Relaxed surfaces of Mn6CuGeN2 (P4/mmm)

Miller indices refer to the conventional cell with roughly a = 4.0 Å, c = 7.8 Å. A slab's termination, or an adsorbate's site, needn't be the most stable one. Unless it was free, the lattice is the bulk crystal's, which may come from another functional.

A (001) slab (2 Cu, 2 Ge, 12 Mn and 4 N atoms, net moment 1.3 μB), relaxed in r2SCAN with the first 10 atoms held:
20
Lattice="3.9799 0 0 0 4.034 0 0 0 27.9505" pbc="T T F"
Mn 0 0 5.743
Ge 1.99 2.017 5.904
Mn 0 2.017 7.759
N 0 0 7.858
Mn 1.99 0 7.869
Mn 0 0 9.777
Cu 1.99 2.017 9.777
Mn 1.99 0 11.636
N 0 0 11.702
Mn 0 2.017 11.787
Mn 0 0 13.67
Ge 1.99 2.017 13.669
N 0 0 15.63
Mn 0 2.017 15.56
Mn 1.99 0 15.755
Mn 0 0 17.569
Cu 1.99 2.017 17.601
Mn 1.99 0 19.446
N 0 0 19.536
Mn 0 2.017 19.505

A (001) slab (2 Cu, 2 Ge, 12 Mn and 4 N atoms, net moment 1.2 μB), relaxed in r2SCAN with the first 10 atoms held:
20
Lattice="3.9799 0 0 0 4.034 0 0 0 27.9505" pbc="T T F"
N 0 0 5.93
Mn 1.99 0 6.028
Mn 0 2.017 5.965
Mn 0 0 7.899
Cu 1.99 2.017 7.876
N 0 0 9.827
Mn 1.99 0 9.76
Mn 0 2.017 9.912
Mn 0 0 11.787
Ge 1.99 2.017 11.787
N 0 0 13.75
Mn 0 2.017 13.673
Mn 1.99 0 13.845
Mn 0 0 15.69
Cu 1.99 2.017 15.707
N 0 0 17.609
Mn 1.99 0 17.597
Mn 0 2.017 17.713
Ge 1.99 2.017 19.563
Mn 0 0 19.727

A (001) slab with H added as an adsorbate (8 Cu, 8 Ge, 1 H, 48 Mn and 16 N atoms, net moment 5 μB), relaxed in r2SCAN with the first 40 atoms held:
81
Lattice="0 8.068 0 -7.9598 -4.034 0 0 0 27.9505" pbc="T T F"
Mn -3.98 0 5.743
Mn 0 0 5.743
Mn -3.98 4.034 5.743
Mn 0 4.034 5.743
Ge -5.97 -2.017 5.904
Ge -5.97 2.017 5.904
Ge -1.99 2.017 5.904
Ge -1.99 6.051 5.904
Mn -3.98 -2.017 7.759
Mn -3.98 2.017 7.759
Mn 0 2.017 7.759
Mn 0 6.051 7.759
Mn -5.97 0 7.869
N -3.98 0 7.858
Mn -1.99 0 7.869
N 0 0 7.858
Mn -5.97 4.034 7.869
N -3.98 4.034 7.858
Mn -1.99 4.034 7.869
N 0 4.034 7.858
Cu -5.97 -2.017 9.777
Mn -3.98 0 9.777
Mn 0 0 9.777
Cu -5.97 2.017 9.777
Cu -1.99 2.017 9.777
Mn -3.98 4.034 9.777
Mn 0 4.034 9.777
Cu -1.99 6.051 9.777
Mn -5.97 0 11.636
Mn -1.99 0 11.636
Mn -5.97 4.034 11.636
Mn -1.99 4.034 11.636
N -3.98 0 11.702
N 0 0 11.702
N -3.98 4.034 11.702
N 0 4.034 11.702
Mn -3.98 -2.017 11.787
Mn -3.98 2.017 11.787
Mn 0 2.017 11.787
Mn 0 6.051 11.787
Ge -5.97 -2.018 13.674
Mn -3.955 0.01 13.67
Mn -0.025 -0.011 13.669
Ge -5.97 2.016 13.676
Ge -1.991 2.016 13.672
Mn -3.955 4.023 13.669
Mn -0.025 4.044 13.67
Ge -1.989 6.05 13.672
Mn -0.003 2.016 15.534
Mn -3.977 6.05 15.534
N -3.977 -0.001 15.629
N -0.003 0 15.629
Mn -3.97 2.016 15.588
N -3.977 4.034 15.629
N -0.003 4.033 15.629
Mn -0.01 6.05 15.588
Mn -5.97 0.022 15.683
Mn -5.97 4.011 15.683
Mn -1.99 -0.001 15.803
Mn -1.99 4.033 15.803
Cu -5.97 -2.018 17.461
Mn -7.896 -0.027 17.573
Mn -4.043 -0.027 17.573
Cu -5.97 2.016 17.614
Cu -1.983 2.016 17.606
Mn -7.897 4.057 17.572
Mn -4.043 4.057 17.572
Cu -1.997 6.05 17.606
Mn -1.99 -0.002 19.391
Mn -1.99 4.032 19.391
Mn -7.924 -2.02 19.546
Mn -4.015 -2.02 19.546
Mn -5.97 -0.002 19.538
N -3.969 0.011 19.534
Mn -3.972 2.015 19.494
Mn -5.97 4.032 19.537
N -3.969 4.018 19.533
N -0.011 4.045 19.534
Mn -0.008 6.049 19.494
N -0.011 8.052 19.533
H -5.97 -2.02 20.074

A (001) slab with N added as an adsorbate (8 Cu, 8 Ge, 48 Mn and 17 N atoms, net moment 4.5 μB), relaxed in r2SCAN with the first 40 atoms held:
81
Lattice="0 8.068 0 -7.9598 -4.034 0 0 0 27.9505" pbc="T T F"
Mn -3.98 0 5.743
Mn 0 0 5.743
Mn -3.98 4.034 5.743
Mn 0 4.034 5.743
Ge -5.97 -2.017 5.904
Ge -5.97 2.017 5.904
Ge -1.99 2.017 5.904
Ge -1.99 6.051 5.904
Mn -3.98 -2.017 7.759
Mn -3.98 2.017 7.759
Mn 0 2.017 7.759
Mn 0 6.051 7.759
Mn -5.97 0 7.869
N -3.98 0 7.858
Mn -1.99 0 7.869
N 0 0 7.858
Mn -5.97 4.034 7.869
N -3.98 4.034 7.858
Mn -1.99 4.034 7.869
N 0 4.034 7.858
Cu -5.97 -2.017 9.777
Mn -3.98 0 9.777
Mn 0 0 9.777
Cu -5.97 2.017 9.777
Cu -1.99 2.017 9.777
Mn -3.98 4.034 9.777
Mn 0 4.034 9.777
Cu -1.99 6.051 9.777
Mn -5.97 0 11.636
Mn -1.99 0 11.636
Mn -5.97 4.034 11.636
Mn -1.99 4.034 11.636
N -3.98 0 11.702
N 0 0 11.702
N -3.98 4.034 11.702
N 0 4.034 11.702
Mn -3.98 -2.017 11.787
Mn -3.98 2.017 11.787
Mn 0 2.017 11.787
Mn 0 6.051 11.787
Ge -5.964 -2.016 13.676
Mn -7.948 0.004 13.668
Mn -3.991 -0.003 13.669
Ge -5.975 2.018 13.676
Ge -1.99 2.018 13.672
Mn -7.948 4.031 13.668
Mn -3.991 4.039 13.669
Ge -1.989 6.052 13.668
Mn -3.977 2.019 15.543
Mn -0.003 2.019 15.543
N -3.978 0.006 15.626
N -0.001 0.005 15.625
N -3.978 4.033 15.626
N -0.001 4.032 15.625
Mn -3.964 6.053 15.579
Mn -0.014 6.053 15.577
Mn -1.989 0.012 15.726
Mn -1.989 4.026 15.726
Mn -5.97 0.002 15.769
Mn -5.97 4.036 15.768
Cu -1.989 6.053 17.51
Cu -5.958 -2.015 17.6
Mn -3.964 0.044 17.569
Mn -0.014 0.043 17.57
Cu -5.983 2.019 17.599
Cu -1.989 2.019 17.62
Mn -3.964 3.995 17.569
Mn -0.015 3.995 17.569
Mn -5.969 0.003 19.411
Mn -5.969 4.036 19.412
N -7.93 -3.996 19.529
Mn -1.989 -0.081 19.522
N -7.93 -0.034 19.528
N -4.009 0.039 19.528
Mn -3.931 2.02 19.532
Mn -0.047 2.019 19.533
N -4.009 4 19.528
Mn -1.989 4.121 19.523
Mn -3.959 6.054 19.573
Mn -0.021 6.053 19.575
N -1.99 6.054 19.683

A (001) slab (8 Cu, 8 Ge, 48 Mn and 16 N atoms, net moment 5.2 μB), relaxed in r2SCAN with the first 40 atoms held:
80
Lattice="0 8.068 0 -7.9598 -4.034 0 0 0 27.9505" pbc="T T F"
Mn -3.98 0 5.743
Mn 0 0 5.743
Mn -3.98 4.034 5.743
Mn 0 4.034 5.743
Ge -5.97 -2.017 5.904
Ge -5.97 2.017 5.904
Ge -1.99 2.017 5.904
Ge -1.99 6.051 5.904
Mn -3.98 -2.017 7.759
Mn -3.98 2.017 7.759
Mn 0 2.017 7.759
Mn 0 6.051 7.759
Mn -5.97 0 7.869
N -3.98 0 7.858
Mn -1.99 0 7.869
N 0 0 7.858
Mn -5.97 4.034 7.869
N -3.98 4.034 7.858
Mn -1.99 4.034 7.869
N 0 4.034 7.858
Cu -5.97 -2.017 9.777
Mn -3.98 0 9.777
Mn 0 0 9.777
Cu -5.97 2.017 9.777
Cu -1.99 2.017 9.777
Mn -3.98 4.034 9.777
Mn 0 4.034 9.777
Cu -1.99 6.051 9.777
Mn -5.97 0 11.636
Mn -1.99 0 11.636
Mn -5.97 4.034 11.636
Mn -1.99 4.034 11.636
N -3.98 0 11.702
N 0 0 11.702
N -3.98 4.034 11.702
N 0 4.034 11.702
Mn -3.98 -2.017 11.787
Mn -3.98 2.017 11.787
Mn 0 2.017 11.787
Mn 0 6.051 11.787
Ge -5.97 -2.017 13.672
Mn -3.979 -0.002 13.672
Ge -5.971 2.017 13.672
Ge -1.99 2.016 13.67
Mn -3.976 4.036 13.671
Mn -0.004 4.037 13.671
Ge -1.99 6.052 13.672
Mn -0.001 8.065 13.672
Mn -3.978 -2.016 15.569
N -3.98 0.001 15.633
N -0.001 0.002 15.633
Mn -3.978 2.017 15.562
Mn -0.003 2.017 15.561
N -3.98 4.034 15.632
N -0.001 4.034 15.632
Mn -0.004 6.052 15.57
Mn -5.97 0 15.751
Mn -1.99 0 15.769
Mn -5.97 4.035 15.751
Mn -1.99 4.035 15.767
Mn -7.952 -4.03 17.574
Cu -5.976 -2.016 17.605
Mn -7.951 -0.002 17.573
Mn -3.989 0.004 17.574
Cu -5.965 2.018 17.604
Cu -1.991 2.018 17.608
Mn -3.99 4.032 17.573
Cu -1.99 6.053 17.608
Mn -1.99 -0.005 19.448
Mn -1.99 4.04 19.44
Mn -3.979 -2.016 19.502
Mn -5.97 0.001 19.461
N -3.98 0.001 19.541
N -0.001 0.001 19.541
Mn -3.973 2.018 19.507
Mn -0.008 2.018 19.507
Mn -5.971 4.035 19.461
N -3.98 4.035 19.54
N -0.001 4.035 19.54
Mn -0.002 6.052 19.502
